Relaxed crystal structures

BaAg2O2 (I41/amd), relaxed in HSEsol:
{"group": "I4_1/amd", "origin": 2, "cell": {"a": 5.805, "c": 10.667}, "sites": [["Ba", "4a", 0, 0.75, 0.125], ["Ag", "8d", 0, 0, 0.5], ["O", "8e", 0, 0.25, 0.1142]]}
